Relaxed structures: Ba2Bi2O7

In Ba2Bi2O7, every O atom was replaced by S or Se. Each began in the structure of Ba2Bi2O7, and the atoms and the lattice relaxed within its symmetry.

Ba2Bi2O7 (Imma), relaxed in PBEsol (VASP):
{"group": "Imma", "cell": {"a": 8.003, "b": 11.012, "c": 8.147}, "sites": [["Ba", "4a", 0, 0, 0], ["Ba", "4d", 0.25, 0.25, 0.75], ["Bi", "4b", 0, 0, 0.5], ["Bi", "4c", 0.25, 0.25, 0.25], ["O", "4e", 0, 0.25, 0.1467], ["O", "8h", 0, 0.0925, 0.7175], ["O", "16j", 0.2066, 0.1191, 0.4358]]}

Ba2Bi2S7 (Imma), unstable to distortion according to a learned potential, relaxed in r2SCAN (VASP):
{"group": "Imma", "cell": {"a": 10.986, "b": 11.207, "c": 10.299}, "sites": [["Ba", "4b", 0, 0, 0.5], ["Ba", "4d", 0.25, 0.25, 0.75], ["Bi", "4a", 0, 0, 0], ["Bi", "4c", 0.25, 0.25, 0.25], ["S", "4e", 0, 0.25, 0.9421], ["S", "8i", 0.1315, 0.25, 0.481], ["S", "16j", 0.1535, 0.0173, 0.2195]]}

Ba2Bi2S7 (Imma), unstable to distortion according to a learned potential, relaxed in PBEsol (VASP):
{"group": "Imma", "cell": {"a": 11.038, "b": 11.149, "c": 9.977}, "sites": [["Ba", "4b", 0, 0, 0.5], ["Ba", "4d", 0.25, 0.25, 0.75], ["Bi", "4a", 0, 0, 0], ["Bi", "4c", 0.25, 0.25, 0.25], ["S", "4e", 0, 0.25, 0.9325], ["S", "8i", 0.1108, 0.25, 0.4791], ["S", "16j", 0.1521, 0.017, 0.2166]]}

Ba2Bi2Se7 (Imma), unstable to distortion according to a learned potential, relaxed in PBEsol (VASP):
{"group": "Imma", "cell": {"a": 10.921, "b": 11.416, "c": 11.113}, "sites": [["Ba", "4b", 0, 0, 0.5], ["Ba", "4d", 0.25, 0.25, 0.75], ["Bi", "4a", 0, 0, 0], ["Bi", "4c", 0.25, 0.25, 0.25], ["Se", "4e", 0, 0.25, 0.936], ["Se", "8i", 0.1317, 0.25, 0.4853], ["Se", "16j", 0.1271, 0.0219, 0.2306]]}
